Relaxed point defects in SnMg4Ge11Se24 (P312)

Each is one defect in a periodic cell, named by the atoms that it adds and removes. Nearby atoms may have rearranged, and its site needn't be the most stable one. Unless it was free, the lattice is the bulk crystal's, which may come from another functional.

One Mg vacancy (Ge33Mg11Se72Sn3, charge -2), relaxed in r2SCAN+rVV10:
119
Lattice="9.7212 5.6125 0 0 11.2251 0 0 0 26.551" pbc="T T T"
Sn 0.005 0.148 0.009
Mg 6.484 14.961 0.001
Ge 3.249 1.91 1.191
Ge 6.497 7.464 1.195
Ge 9.692 13.1 1.178
Se 5.278 5.511 1.719
Se 2.26 7.45 1.742
Se 5.551 13.016 1.721
Se 8.604 15.112 1.737
Se 5.356 9.443 1.771
Se 2.106 11.151 1.765
Se 8.592 11.157 1.829
Se 2.125 3.834 1.851
Se 8.718 7.427 1.867
Se 4.488 3.666 4.941
Se 7.411 5.53 4.947
Se 7.534 13.266 4.942
Se 1.062 2.046 4.973
Se 0.925 5.537 4.969
Se 4.293 7.656 4.962
Se 1.252 9.281 4.966
Se 7.732 9.27 4.968
Se 4.173 11.142 4.961
Ge 3.23 5.601 5.464
Ge 9.709 5.607 5.47
Ge 6.477 11.217 5.463
Ge 6.469 3.741 6.623
Mg 6.483 7.468 6.648
Ge 3.232 9.353 6.649
Ge 9.713 9.355 6.648
Mg 3.254 13.094 6.648
Mg 9.718 13.097 6.648
Ge 3.241 5.615 7.841
Ge 9.716 5.61 7.847
Ge 6.477 11.227 7.84
Se 2.008 3.658 8.357
Se 5.55 5.491 8.36
Se 2.145 7.644 8.359
Se 8.625 7.643 8.358
Se 5.251 9.267 8.354
Se 2.308 11.108 8.357
Se 8.789 11.108 8.358
Se 5.384 13.252 8.362
Se 8.486 14.88 8.36
Se 0.942 1.794 11.567
Se 4.299 3.915 11.577
Se 1.255 5.543 11.575
Se 7.735 5.539 11.571
Se 4.183 7.406 11.568
Se 1.061 9.533 11.577
Se 7.541 9.527 11.577
Se 4.497 11.152 11.574
Se 7.424 13.018 11.567
Ge 0 7.483 12.089
Ge 6.481 7.477 12.091
Ge 3.24 13.089 12.091
Mg 0.009 3.74 13.275
Ge 3.235 5.615 13.276
Ge 9.711 5.616 13.275
Mg 3.251 9.351 13.276
Ge 6.476 11.226 13.276
Mg 6.489 14.962 13.274
Ge 3.24 1.874 14.461
Ge 0.005 7.49 14.46
Ge 6.486 7.487 14.462
Se 2.16 3.904 14.983
Se 5.249 5.54 14.975
Se 2.312 7.364 14.977
Se 8.793 7.365 14.977
Se 5.403 9.516 14.985
Se 2.005 11.152 14.975
Se 8.491 11.155 14.976
Se 5.549 12.974 14.975
Se 8.639 15.129 14.982
Se 1.068 2.051 18.193
Se 4.49 3.668 18.192
Se 0.937 5.549 18.193
Se 7.412 5.549 18.192
Se 4.309 7.663 18.19
Se 1.256 9.283 18.192
Se 7.73 9.281 18.192
Se 4.176 11.163 18.189
Se 7.551 13.274 18.195
Ge 3.241 5.616 18.71
Ge 9.718 5.61 18.702
Ge 6.475 11.226 18.709
Ge 6.474 3.746 19.902
Mg 0.014 7.49 19.902
Mg 6.478 7.488 19.903
Ge 3.236 9.356 19.928
Ge 9.714 9.358 19.903
Mg 3.25 13.087 19.902
Ge 0.002 0.015 21.08
Ge 3.237 5.623 21.088
Ge 6.483 11.231 21.087
Se 2.006 3.664 21.577
Se 5.551 5.496 21.587
Se 2.156 7.655 21.607
Se 8.631 7.658 21.58
Se 5.246 9.287 21.61
Se 2.306 11.112 21.605
Se 8.797 11.113 21.583
Se 5.4 13.267 21.589
Se 8.485 14.901 21.586
Se 0.982 1.872 24.706
Se 1.168 5.575 24.679
Se 7.588 9.442 24.706
Se 4.353 3.832 24.788
Se 7.644 5.546 24.801
Se 4.184 7.45 24.813
Se 1.102 9.524 24.827
Se 4.46 11.139 24.821
Se 7.469 13.095 24.774
Ge 0.033 7.483 25.351
Ge 6.473 7.511 25.367
Ge 3.213 13.071 25.363
Sn 3.117 5.54 26.54
Mg 3.248 9.36 26.542
Sn 6.607 11.154 26.548

One Mg vacancy (Ge33Mg11Se72Sn3, charge -1, atomic moments summing to 0.7 μB), relaxed in r2SCAN+rVV10:
119
Lattice="9.7212 5.6125 0 0 11.2251 0 0 0 26.551" pbc="T T T"
Mg 3.254 9.362 0.015
Sn 6.576 11.181 0.005
Ge 3.239 1.902 1.177
Ge 6.485 7.48 1.199
Ge 9.695 13.077 1.197
Se 5.283 5.505 1.707
Se 2.258 7.445 1.748
Se 5.54 13.047 1.715
Se 8.609 15.105 1.714
Se 2.108 3.834 1.829
Se 5.356 9.453 1.789
Se 2.099 11.145 1.773
Se 8.581 11.139 1.823
Se 8.704 7.332 1.905
Se 1.06 2.045 4.977
Se 4.493 3.667 4.956
Se 0.926 5.534 4.97
Se 7.411 5.523 4.962
Se 4.293 7.658 4.967
Se 1.256 9.278 4.969
Se 7.736 9.275 4.973
Se 4.169 11.144 4.962
Se 7.533 13.272 4.957
Ge 3.231 5.603 5.472
Ge 6.474 11.219 5.467
Ge 9.714 16.829 5.479
Ge 6.467 3.739 6.641
Mg 0 7.482 6.655
Mg 6.482 7.471 6.654
Ge 3.232 9.354 6.655
Ge 9.713 9.355 6.656
Mg 3.251 13.093 6.653
Ge 3.24 5.613 7.847
Ge 6.477 11.226 7.842
Ge 9.716 5.612 7.853
Se 2.003 3.659 8.355
Se 5.552 5.488 8.357
Se 2.151 7.647 8.356
Se 8.627 7.648 8.357
Se 5.243 9.27 8.352
Se 2.311 11.103 8.353
Se 8.79 11.104 8.354
Se 5.39 13.257 8.357
Se 8.481 14.883 8.357
Se 0.942 1.79 11.569
Se 4.299 3.918 11.58
Se 1.261 5.543 11.576
Se 7.741 5.539 11.574
Se 4.184 7.402 11.569
Se 1.059 9.535 11.581
Se 7.541 9.53 11.58
Se 4.503 11.152 11.577
Se 7.424 13.014 11.569
Ge 0.001 7.481 12.09
Ge 6.483 7.476 12.091
Ge 3.241 13.089 12.09
Mg 0.011 3.739 13.276
Ge 3.237 5.615 13.276
Ge 9.713 5.616 13.276
Mg 3.252 9.35 13.277
Ge 6.478 11.225 13.276
Mg 6.491 14.962 13.275
Ge 3.241 1.873 14.461
Ge 0.006 7.489 14.461
Ge 6.486 7.487 14.462
Se 2.164 3.906 14.982
Se 5.246 5.54 14.973
Se 2.315 7.359 14.975
Se 8.795 7.36 14.976
Se 5.407 9.518 14.984
Se 2.003 11.152 14.974
Se 8.488 11.155 14.974
Se 5.551 12.97 14.971
Se 8.645 15.131 14.982
Se 1.066 2.058 18.198
Se 4.495 3.669 18.197
Se 0.933 5.545 18.195
Se 7.413 5.544 18.194
Se 4.303 7.669 18.194
Se 1.256 9.284 18.197
Se 7.735 9.28 18.195
Se 4.174 11.157 18.194
Se 7.544 13.279 18.199
Ge 3.239 5.616 18.704
Ge 9.719 5.616 18.701
Ge 6.477 11.224 18.705
Ge 6.474 3.748 19.896
Mg 0.01 7.489 19.897
Mg 6.48 7.487 19.896
Ge 3.231 9.359 19.912
Ge 9.712 9.36 19.897
Mg 3.25 13.091 19.899
Ge 0.001 0.013 21.076
Ge 3.241 5.622 21.079
Ge 6.48 11.235 21.08
Se 2.003 3.668 21.578
Se 5.555 5.495 21.584
Se 2.158 7.656 21.595
Se 8.632 7.659 21.577
Se 5.24 9.288 21.593
Se 2.309 11.104 21.593
Se 8.794 11.111 21.582
Se 5.398 13.271 21.589
Se 8.483 14.899 21.582
Se 0.977 1.877 24.706
Se 1.2 5.608 24.667
Se 7.578 9.466 24.712
Se 4.345 3.844 24.773
Se 7.651 5.542 24.789
Se 4.2 7.458 24.828
Se 1.119 9.509 24.841
Se 4.451 11.137 24.823
Se 7.458 13.098 24.758
Ge 0.009 7.486 25.348
Ge 6.5 7.51 25.358
Ge 3.213 13.077 25.351
Sn 0.027 0.134 26.533
Mg 6.478 3.741 26.525
Sn 3.137 5.545 26.544

One Sn vacancy (Ge33Mg12Se72Sn2, charge +2), loosely relaxed in r2SCAN+rVV10:
119
Lattice="9.7212 5.6125 0 0 11.2251 0 0 0 26.551" pbc="T T T"
Sn 6.44 11.155 0.019
Mg 6.588 14.835 0.298
Se 9.343 6.63 1.025
Ge 3.177 1.883 1.06
Ge 6.624 7.422 1.349
Ge 9.676 12.97 1.297
Se 8.597 10.864 1.645
Se 2.033 3.83 1.677
Se 5.259 9.368 1.7
Se 1.849 11.23 1.703
Se 5.334 5.505 1.791
Se 2.269 7.433 1.77
Se 5.402 12.944 1.812
Se 8.466 14.705 2.235
Se 1.071 2.16 4.949
Se 4.539 3.789 4.981
Se 0.966 5.649 4.962
Se 7.444 5.675 4.981
Se 4.326 7.783 4.981
Se 1.297 9.406 4.982
Se 7.765 9.384 4.968
Se 4.189 11.264 4.964
Se 7.568 13.384 4.983
Ge 6.497 11.322 5.443
Ge 0.023 0.111 5.5
Ge 3.268 5.728 5.49
Mg 3.268 1.99 6.659
Ge 0.029 3.855 6.662
Ge 6.473 3.907 6.706
Mg 0.074 7.595 6.675
Mg 6.508 7.608 6.679
Ge 3.266 9.479 6.674
Ge 6.522 11.372 7.848
Ge 0.026 0.124 7.887
Ge 3.262 5.739 7.866
Se 5.279 9.422 8.349
Se 8.832 11.219 8.344
Se 2.024 3.78 8.354
Se 5.576 5.624 8.384
Se 2.196 7.78 8.382
Se 8.663 7.778 8.369
Se 2.343 11.216 8.369
Se 5.414 13.388 8.36
Se 8.5 15.002 8.362
Se 0.94 1.785 11.575
Se 4.296 3.92 11.578
Se 1.267 5.543 11.573
Se 7.748 5.539 11.578
Se 4.19 7.399 11.572
Se 1.057 9.534 11.576
Se 7.538 9.53 11.584
Se 4.506 11.152 11.579
Se 7.427 13.007 11.564
Ge 0.002 7.478 12.086
Ge 6.487 7.475 12.086
Ge 3.24 13.089 12.081
Mg 0.014 3.741 13.276
Ge 3.228 5.611 13.276
Mg 3.249 9.347 13.273
Ge 6.474 11.22 13.279
Mg 6.491 14.953 13.272
Ge 9.719 16.823 13.278
Ge 0.002 7.483 14.461
Ge 6.488 7.478 14.474
Ge 3.239 13.093 14.46
Se 2.166 3.902 14.981
Se 5.241 5.537 14.972
Se 8.796 7.349 14.975
Se 2.31 7.351 14.973
Se 5.405 9.512 14.978
Se 2 11.145 14.969
Se 8.48 11.152 14.976
Se 5.547 12.962 14.971
Se 8.641 15.128 14.978
Se 0.982 2.004 18.192
Se 4.432 3.6 18.201
Se 0.856 5.483 18.194
Se 7.333 5.471 18.178
Se 4.212 7.595 18.193
Se 1.185 9.218 18.183
Se 7.656 9.224 18.172
Se 4.102 11.075 18.17
Se 7.468 13.228 18.196
Ge 3.157 5.533 18.693
Ge 6.4 11.169 18.684
Ge 9.64 16.774 18.664
Mg 6.403 7.428 19.864
Ge 3.153 9.289 19.876
Ge 9.596 9.297 19.858
Mg 3.193 13.01 19.874
Mg 9.649 13.044 19.895
Ge 6.402 14.906 19.888
Ge 9.648 16.787 21.05
Ge 3.179 5.578 21.094
Ge 6.406 11.168 21.064
Se 1.943 3.616 21.563
Se 5.492 5.444 21.575
Se 2.081 7.606 21.588
Se 8.544 7.583 21.566
Se 5.166 9.219 21.568
Se 2.237 11.03 21.568
Se 8.721 11.037 21.576
Se 5.323 13.203 21.588
Se 8.402 14.854 21.603
Se 1.186 2.089 24.329
Se 1.197 5.659 24.713
Se 4.256 7.539 24.829
Se 7.613 9.409 24.762
Se 0.88 9.596 24.824
Se 4.399 11.106 24.758
Se 4.58 3.927 24.879
Se 7.394 13.128 24.857
Ge 3.307 1.928 25.225
Ge 6.602 7.36 25.302
Ge 9.656 13.114 25.461
Se 8.586 5.404 25.557
Mg 0.16 3.678 26.238
Sn 3.258 5.646 26.514
Mg 3.109 9.39 26.527

One Sn vacancy (Ge33Mg12Se72Sn2, charge -2, atomic moments summing to 1.3 μB), loosely relaxed in r2SCAN+rVV10:
119
Lattice="9.7212 5.6125 0 0 11.2251 0 0 0 26.551" pbc="T T T"
Sn 6.484 11.216 0.016
Mg 0 3.511 0.059
Ge 9.714 13.131 1.148
Ge 6.54 7.492 1.204
Ge 3.242 13.057 1.212
Se 5.332 5.517 1.738
Se 8.6 11.086 1.728
Se 5.573 13.121 1.714
Se 2.118 3.834 1.766
Se 8.782 7.206 1.804
Se 2.266 7.458 1.755
Se 5.321 9.459 1.753
Se 2.168 11.137 1.884
Se 8.557 15.053 1.873
Se 4.167 11.121 4.95
Se 1.044 2.036 4.954
Se 4.478 3.648 4.954
Se 0.92 5.524 4.958
Se 7.395 5.521 4.968
Se 4.285 7.643 4.959
Se 1.243 9.267 4.966
Se 7.725 9.267 4.95
Se 7.525 13.257 4.969
Ge 3.223 5.59 5.466
Ge 6.465 11.203 5.469
Ge 9.702 16.821 5.462
Ge 6.457 3.733 6.643
Mg 6.471 7.471 6.646
Ge 3.227 9.349 6.642
Ge 9.7 9.336 6.634
Mg 3.233 13.078 6.635
Mg 9.716 13.077 6.648
Ge 3.23 5.606 7.843
Ge 9.702 5.606 7.84
Ge 6.467 11.21 7.847
Se 1.995 3.651 8.353
Se 5.541 5.484 8.362
Se 2.139 7.637 8.358
Se 8.608 7.634 8.357
Se 5.238 9.254 8.365
Se 2.294 11.103 8.352
Se 8.781 11.089 8.353
Se 5.374 13.242 8.354
Se 8.479 14.869 8.353
Se 0.943 1.794 11.562
Se 4.3 3.912 11.581
Se 1.26 5.534 11.571
Se 7.738 5.543 11.572
Se 4.184 7.407 11.565
Se 1.064 9.527 11.569
Se 7.545 9.53 11.577
Se 4.5 11.149 11.575
Se 7.43 13.012 11.572
Ge 0.008 7.477 12.089
Ge 6.482 7.479 12.092
Ge 3.239 13.084 12.092
Mg 0.013 3.735 13.277
Ge 3.239 5.618 13.273
Ge 9.719 5.612 13.276
Mg 3.249 9.351 13.276
Ge 6.476 11.223 13.28
Mg 6.495 14.963 13.275
Ge 0.008 7.491 14.46
Ge 6.486 7.487 14.463
Ge 3.248 13.095 14.463
Se 2.171 3.904 14.981
Se 5.251 5.538 14.978
Se 2.316 7.363 14.976
Se 8.792 7.361 14.979
Se 5.401 9.516 14.987
Se 2.012 11.152 14.982
Se 8.493 11.155 14.973
Se 5.558 12.977 14.978
Se 8.642 15.128 14.989
Se 1.068 2.066 18.194
Se 4.493 3.688 18.196
Se 0.933 5.573 18.191
Se 7.407 5.571 18.192
Se 4.309 7.685 18.188
Se 1.241 9.296 18.195
Se 7.732 9.298 18.188
Se 4.172 11.174 18.193
Se 7.543 13.294 18.194
Ge 3.237 5.636 18.701
Ge 9.711 5.631 18.706
Ge 6.477 11.241 18.707
Mg 3.245 1.889 19.903
Ge 6.473 3.766 19.913
Mg 0.005 7.501 19.912
Mg 6.482 7.504 19.903
Ge 3.226 9.371 19.91
Ge 9.711 9.379 19.905
Ge 3.237 5.646 21.079
Ge 9.718 5.639 21.083
Ge 6.482 11.253 21.083
Se 2 3.697 21.581
Se 5.545 5.513 21.592
Se 2.164 7.679 21.605
Se 8.633 7.675 21.583
Se 5.245 9.303 21.59
Se 2.309 11.127 21.587
Se 8.792 11.131 21.596
Se 5.389 13.283 21.592
Se 8.48 14.912 21.588
Se 1.003 1.981 24.646
Se 7.751 5.598 24.69
Se 1.066 9.481 24.695
Se 4.435 3.865 24.823
Se 1.154 5.482 24.806
Se 4.174 7.524 24.817
Se 7.617 9.458 24.824
Se 4.405 11.155 24.786
Se 7.464 13.082 24.782
Ge 0.041 7.523 25.318
Ge 3.22 1.875 25.382
Ge 6.487 7.44 25.369
Mg 6.667 3.855 26.496
Sn 3.243 5.625 26.534
Mg 3.076 9.452 26.531

One Sn vacancy (Ge33Mg12Se72Sn2, charge -4), loosely relaxed in r2SCAN+rVV10:
119
Lattice="9.7212 5.6125 0 0 11.2251 0 0 0 26.551" pbc="T T T"
Sn 6.496 11.206 0.021
Mg 6.702 15.084 0.028
Ge 6.541 7.513 1.192
Ge 3.232 13.039 1.188
Ge 9.699 13.085 1.197
Se 2.132 3.831 1.735
Se 5.301 9.473 1.744
Se 8.64 10.995 1.674
Se 5.548 13.106 1.724
Se 5.349 5.539 1.764
Se 8.781 7.328 1.785
Se 2.269 7.44 1.753
Se 2.058 11.181 1.842
Se 8.559 14.919 1.99
Se 1.046 2.04 4.932
Se 4.469 3.655 4.948
Se 0.923 5.548 4.939
Se 4.294 7.643 4.942
Se 1.231 9.276 4.932
Se 7.717 9.273 4.932
Se 4.167 11.138 4.931
Se 7.509 13.266 4.943
Se 7.398 5.537 4.955
Ge 9.702 5.607 5.449
Ge 3.221 5.599 5.456
Ge 6.463 11.208 5.458
Ge 6.461 3.734 6.648
Mg 6.478 7.474 6.633
Ge 9.697 9.346 6.625
Ge 3.219 9.355 6.613
Mg 3.231 13.089 6.625
Mg 9.712 13.089 6.628
Ge 3.229 5.61 7.832
Ge 9.712 5.61 7.829
Ge 6.465 11.22 7.839
Se 2.004 3.657 8.348
Se 2.134 7.639 8.341
Se 5.241 9.259 8.34
Se 2.302 11.12 8.34
Se 5.535 5.494 8.358
Se 8.603 7.626 8.352
Se 8.771 11.117 8.353
Se 5.359 13.238 8.36
Se 8.506 14.871 8.354
Se 0.97 1.828 11.524
Se 7.692 5.548 11.52
Se 1.083 9.486 11.519
Se 4.334 3.913 11.579
Se 1.24 5.512 11.564
Se 4.168 7.429 11.566
Se 7.534 9.524 11.589
Se 4.496 11.162 11.59
Se 7.435 13.021 11.578
Ge 3.24 1.878 12.099
Ge 0.019 7.474 12.076
Ge 6.47 7.472 12.091
Ge 3.236 5.618 13.247
Mg 0.007 3.702 13.278
Ge 9.712 5.619 13.273
Mg 3.216 9.373 13.275
Ge 6.477 11.228 13.303
Mg 6.522 14.986 13.271
Ge 9.717 13.098 14.447
Ge 6.486 7.506 14.46
Ge 3.258 13.091 14.47
Se 2.167 3.898 14.969
Se 5.251 5.554 14.962
Se 2.305 7.363 14.958
Se 8.765 7.401 15.028
Se 5.376 9.523 14.987
Se 8.512 11.131 14.974
Se 2.057 11.16 15.03
Se 5.569 13.009 14.983
Se 8.628 15.092 15.021
Se 1.086 2.04 18.194
Se 4.469 3.677 18.194
Se 0.935 5.578 18.19
Se 7.416 5.576 18.195
Se 4.311 7.674 18.207
Se 1.235 9.279 18.208
Se 7.725 9.292 18.19
Se 4.171 11.17 18.207
Se 7.548 13.276 18.198
Ge 3.235 5.627 18.711
Ge 9.716 5.619 18.718
Ge 6.475 11.234 18.716
Mg 3.24 1.882 19.92
Ge 6.47 3.758 19.921
Mg 6.485 7.49 19.914
Ge 3.224 9.366 19.937
Ge 9.715 9.371 19.9
Mg 9.719 13.107 19.923
Ge 3.242 5.638 21.092
Ge 9.711 5.63 21.097
Ge 6.478 11.247 21.093
Se 1.991 3.699 21.606
Se 5.545 5.512 21.616
Se 2.154 7.663 21.62
Se 8.626 7.665 21.594
Se 5.254 9.291 21.607
Se 2.3 11.129 21.616
Se 8.786 11.131 21.602
Se 5.376 13.265 21.612
Se 8.482 14.907 21.614
Se 1.084 1.985 24.561
Se 7.749 5.572 24.746
Se 1.046 9.488 24.716
Se 1.151 5.486 24.815
Se 4.165 7.528 24.812
Se 7.597 9.444 24.786
Se 4.417 11.161 24.794
Se 7.473 13.091 24.818
Se 4.513 3.874 24.87
Ge 3.245 1.905 25.349
Ge 6.485 7.427 25.363
Ge 0.052 7.524 25.355
Mg 0.013 3.498 26.523
Sn 3.265 5.621 26.53
Mg 3.06 9.466 26.545

One Sn vacancy (Ge33Mg12Se72Sn2, charge +1, atomic moments summing to 0.7 μB), relaxed in r2SCAN+rVV10:
119
Lattice="9.7212 5.6125 0 0 11.2251 0 0 0 26.551" pbc="T T T"
Sn 6.461 11.16 0.029
Mg 6.608 14.832 0.317
Se 9.294 6.667 1.021
Ge 3.191 1.878 1.077
Ge 6.624 7.419 1.335
Ge 9.696 12.955 1.276
Se 8.617 10.852 1.646
Se 2.04 3.83 1.679
Se 5.273 9.367 1.707
Se 1.843 11.238 1.704
Se 5.343 5.506 1.796
Se 2.288 7.427 1.758
Se 5.419 12.932 1.836
Se 8.51 14.705 2.202
Se 1.059 2.147 4.947
Se 4.513 3.764 4.979
Se 0.947 5.632 4.961
Se 7.434 5.644 4.978
Se 4.31 7.76 4.983
Se 1.281 9.382 4.986
Se 7.743 9.363 4.977
Se 4.169 11.238 4.973
Se 7.53 13.358 5.021
Ge 0.011 0.094 5.498
Ge 3.25 5.706 5.489
Ge 6.469 11.292 5.49
Mg 3.253 1.968 6.666
Ge 0.007 3.836 6.663
Ge 6.464 3.861 6.708
Mg 0.04 7.574 6.675
Mg 6.496 7.58 6.679
Ge 3.248 9.458 6.681
Ge 0.012 0.106 7.876
Ge 3.25 5.718 7.866
Ge 6.5 11.329 7.875
Se 2.008 3.762 8.356
Se 5.563 5.599 8.386
Se 2.172 7.754 8.378
Se 8.648 7.756 8.37
Se 5.257 9.375 8.368
Se 2.326 11.2 8.37
Se 8.817 11.196 8.36
Se 5.398 13.357 8.372
Se 8.493 14.981 8.361
Se 0.942 1.789 11.574
Se 4.296 3.922 11.581
Se 1.263 5.545 11.577
Se 7.744 5.541 11.576
Se 4.185 7.401 11.569
Se 1.058 9.538 11.58
Se 7.538 9.534 11.583
Se 4.506 11.155 11.581
Se 7.424 13.015 11.567
Ge 0.001 7.483 12.087
Ge 6.483 7.478 12.09
Ge 3.241 13.091 12.092
Mg 0.01 3.739 13.277
Ge 3.233 5.612 13.276
Ge 9.711 5.611 13.277
Mg 3.252 9.348 13.275
Ge 6.476 11.226 13.278
Mg 6.489 14.96 13.274
Ge 3.239 1.871 14.462
Ge 0.002 7.485 14.457
Ge 6.487 7.484 14.461
Se 2.162 3.904 14.983
Se 5.242 5.54 14.97
Se 2.312 7.352 14.97
Se 8.795 7.354 14.975
Se 5.406 9.516 14.982
Se 1.999 11.148 14.97
Se 8.482 11.152 14.973
Se 5.549 12.965 14.972
Se 8.643 15.128 14.979
Se 0.998 2.014 18.189
Se 4.442 3.621 18.184
Se 0.868 5.51 18.177
Se 7.345 5.49 18.179
Se 4.236 7.627 18.176
Se 1.191 9.235 18.178
Se 7.67 9.241 18.169
Se 4.111 11.105 18.172
Se 7.478 13.246 18.19
Ge 3.176 5.567 18.668
Ge 6.413 11.187 18.682
Ge 9.65 16.789 18.675
Ge 9.632 9.326 19.848
Ge 6.409 3.704 19.883
Mg 6.42 7.444 19.865
Ge 3.164 9.314 19.866
Mg 3.194 13.042 19.874
Mg 9.657 13.058 19.886
Ge 3.187 5.605 21.051
Ge 6.415 11.192 21.06
Ge 9.657 16.798 21.052
Se 1.942 3.652 21.532
Se 5.496 5.464 21.566
Se 2.092 7.628 21.573
Se 8.566 7.6 21.566
Se 5.179 9.24 21.562
Se 2.25 11.05 21.563
Se 8.727 11.06 21.574
Se 5.326 13.224 21.587
Se 8.407 14.863 21.6
Se 1.215 2.059 24.363
Se 1.214 5.657 24.696
Se 4.249 7.547 24.824
Se 7.616 9.407 24.757
Se 0.867 9.613 24.828
Se 4.42 11.1 24.774
Se 4.608 3.923 24.887
Se 7.396 13.128 24.856
Ge 3.336 13.149 25.246
Ge 6.588 7.375 25.301
Ge 9.665 13.114 25.444
Se 8.537 5.428 25.566
Mg 0.172 3.662 26.225
Sn 3.268 5.635 26.506
Mg 3.101 9.404 26.535

One Sn vacancy (Ge33Mg12Se72Sn2, charge -1, atomic moments summing to 1.9 μB), relaxed in r2SCAN+rVV10:
119
Lattice="9.7212 5.6125 0 0 11.2251 0 0 0 26.551" pbc="T T T"
Mg 9.717 9.158 0.043
Sn 6.49 11.23 0.002
Ge 0.001 7.537 1.171
Ge 6.545 7.488 1.2
Ge 3.207 13.043 1.202
Se 5.338 5.514 1.743
Se 8.594 11.111 1.717
Se 5.528 13.096 1.718
Se 2.092 3.821 1.768
Se 8.794 7.212 1.801
Se 2.278 7.443 1.768
Se 5.361 9.466 1.76
Se 2.146 11.094 1.85
Se 8.532 15.045 1.9
Se 1.04 2.041 4.969
Se 4.481 3.654 4.967
Se 0.917 5.524 4.964
Se 7.392 5.525 4.979
Se 4.281 7.653 4.968
Se 1.239 9.269 4.975
Se 7.728 9.269 4.959
Se 4.161 11.131 4.966
Se 7.518 13.261 4.978
Ge 3.221 5.597 5.471
Ge 9.699 5.599 5.476
Ge 6.462 11.203 5.478
Ge 6.457 3.731 6.656
Mg 6.471 7.474 6.656
Ge 3.218 9.349 6.654
Ge 9.698 9.344 6.651
Mg 3.231 13.084 6.653
Mg 9.711 13.079 6.657
Ge 3.227 5.608 7.848
Ge 9.7 5.605 7.852
Ge 6.465 11.215 7.855
Se 1.99 3.654 8.358
Se 5.54 5.481 8.36
Se 2.136 7.64 8.36
Se 8.615 7.641 8.361
Se 5.23 9.261 8.362
Se 2.294 11.098 8.355
Se 8.78 11.092 8.36
Se 5.373 13.249 8.363
Se 8.47 14.871 8.361
Se 0.943 1.789 11.566
Se 4.301 3.917 11.578
Se 1.262 5.541 11.574
Se 7.743 5.538 11.573
Se 4.186 7.401 11.568
Se 1.06 9.534 11.578
Se 7.542 9.53 11.579
Se 4.504 11.151 11.576
Se 7.425 13.014 11.568
Ge 0.003 7.481 12.089
Ge 6.485 7.476 12.09
Ge 3.242 13.088 12.089
Mg 0.013 3.739 13.275
Ge 3.238 5.613 13.274
Ge 9.716 5.615 13.275
Mg 3.253 9.35 13.275
Ge 6.48 11.226 13.276
Mg 6.493 14.962 13.275
Ge 3.244 1.874 14.459
Ge 0.008 7.489 14.459
Ge 6.49 7.487 14.46
Se 2.166 3.907 14.982
Se 5.248 5.541 14.972
Se 2.317 7.359 14.972
Se 8.799 7.361 14.975
Se 5.408 9.518 14.983
Se 2.006 11.153 14.973
Se 8.49 11.155 14.973
Se 5.554 12.972 14.973
Se 8.648 15.132 14.983
Se 1.063 2.074 18.189
Se 4.494 3.687 18.189
Se 0.929 5.566 18.187
Se 7.408 5.561 18.187
Se 4.301 7.685 18.188
Se 1.248 9.3 18.193
Se 7.734 9.297 18.188
Se 4.168 11.172 18.191
Se 7.538 13.294 18.192
Ge 3.234 5.632 18.695
Ge 9.713 5.634 18.697
Ge 6.473 11.238 18.699
Mg 3.245 1.891 19.891
Ge 6.47 3.764 19.896
Mg 0.002 7.501 19.896
Mg 6.479 7.499 19.892
Ge 3.226 9.372 19.897
Ge 9.709 9.377 19.893
Ge 3.24 5.643 21.073
Ge 9.713 5.64 21.072
Ge 6.477 11.25 21.075
Se 1.999 3.694 21.571
Se 5.55 5.508 21.588
Se 2.157 7.675 21.588
Se 8.627 7.677 21.571
Se 5.237 9.3 21.581
Se 2.305 11.124 21.577
Se 8.789 11.124 21.583
Se 5.391 13.285 21.582
Se 8.476 14.912 21.577
Se 0.967 1.96 24.638
Se 7.836 5.609 24.735
Se 1.143 9.477 24.707
Se 4.395 3.854 24.82
Se 1.158 5.522 24.811
Se 4.205 7.481 24.803
Se 7.623 9.467 24.809
Se 4.421 11.148 24.767
Se 7.462 13.123 24.783
Ge 0.036 7.545 25.333
Ge 3.201 1.848 25.363
Ge 6.511 7.444 25.37
Mg 6.648 3.847 26.517
Sn 3.241 5.611 26.547
Mg 3.162 9.406 26.539
